Relaxed structures from a DFT study of one H2 molecule on free-standing pristine monolayer 1T-PtSe2

They can include metastable forms, forms that only their symmetry keeps from distorting, and reference structures, such as a clean host or a free molecule. Many lattices were held, and may come from another functional. Learned potentials proposed many of the starting structures, and made any amorphous part.

A sheet (16 Pt and 32 Se atoms), relaxed in r2SCAN+rVV10:
48
Lattice="14.7537 0 0 -7.3768 12.7771 0 0 0 17" pbc="T T F"
Se 0.923 2.662 7.171
Se 4.611 2.663 7.172
Se 8.299 2.661 7.171
Se 11.987 2.662 7.171
Se -0.922 5.857 7.172
Se 2.766 5.857 7.173
Se 6.454 5.857 7.172
Se 10.143 5.856 7.171
Se -2.766 9.05 7.171
Se 4.61 9.05 7.172
Se 0.923 9.05 7.173
Se 8.299 9.05 7.171
Se -4.611 12.246 7.171
Se -0.922 12.244 7.171
Se 2.766 12.245 7.172
Se 6.454 12.245 7.17
Pt -0.922 1.597 8.499
Pt 2.767 1.597 8.499
Pt 6.455 1.596 8.499
Pt 10.144 1.597 8.5
Pt -2.767 4.792 8.499
Pt 0.922 4.791 8.5
Pt 4.61 4.792 8.501
Pt 8.299 4.791 8.499
Pt -4.61 7.985 8.499
Pt -0.922 7.986 8.5
Pt 2.767 7.985 8.502
Pt 6.455 7.986 8.5
Pt -6.455 11.18 8.498
Pt -2.767 11.18 8.499
Pt 0.922 11.18 8.501
Pt 4.61 11.18 8.5
Se 0.922 0.532 9.827
Se 4.611 0.532 9.827
Se 8.299 0.533 9.828
Se 11.988 0.532 9.827
Se -0.923 3.726 9.827
Se 2.766 3.727 9.828
Se 6.455 3.726 9.828
Se 10.143 3.727 9.827
Se -2.767 6.921 9.828
Se 0.922 6.92 9.829
Se 4.612 6.921 9.83
Se 8.3 6.92 9.827
Se -4.611 10.115 9.826
Se -0.923 10.116 9.828
Se 2.766 10.116 9.829
Se 6.455 10.116 9.827

A sheet (2 H, 16 Pt and 32 Se atoms), relaxed in r2SCAN+rVV10:
50
Lattice="14.7537 0 0 -7.3768 12.7771 0 0 0 17" pbc="T T F"
Se 0.93 2.651 5.547
Se 4.621 2.652 5.546
Se 8.307 2.651 5.546
Se 11.997 2.651 5.546
Se -0.913 5.846 5.547
Se 2.775 5.846 5.547
Se 6.464 5.844 5.546
Se 10.152 5.846 5.547
Se -2.757 9.039 5.547
Se 0.931 9.04 5.548
Se 4.619 9.04 5.547
Se 8.308 9.04 5.547
Se -4.602 12.233 5.546
Se -0.914 12.234 5.547
Se 2.775 12.233 5.546
Se 6.463 12.234 5.548
Pt -0.913 1.586 6.876
Pt 2.775 1.586 6.873
Pt 6.464 1.586 6.875
Pt 10.152 1.586 6.873
Pt -2.758 4.781 6.874
Pt 0.931 4.78 6.874
Pt 4.619 4.781 6.874
Pt 8.308 4.78 6.874
Pt -4.602 7.974 6.875
Pt -0.913 7.974 6.875
Pt 2.775 7.975 6.876
Pt 6.464 7.975 6.874
Pt -6.446 11.169 6.875
Pt -2.758 11.169 6.875
Pt 0.931 11.169 6.875
Pt 4.619 11.169 6.876
Se 0.933 0.523 8.202
Se 4.619 0.521 8.202
Se 8.308 0.522 8.202
Se 11.994 0.522 8.202
Se -0.914 3.716 8.203
Se 2.775 3.715 8.201
Se 6.463 3.716 8.202
Se 10.152 3.715 8.201
Se -2.757 6.91 8.203
Se 0.931 6.909 8.203
Se 4.62 6.91 8.203
Se 8.307 6.909 8.202
Se -4.602 10.104 8.203
Se -0.913 10.104 8.202
Se 2.775 10.104 8.203
Se 6.464 10.103 8.203
H 6.051 12.542 11.215
H 6.666 12.202 11.454
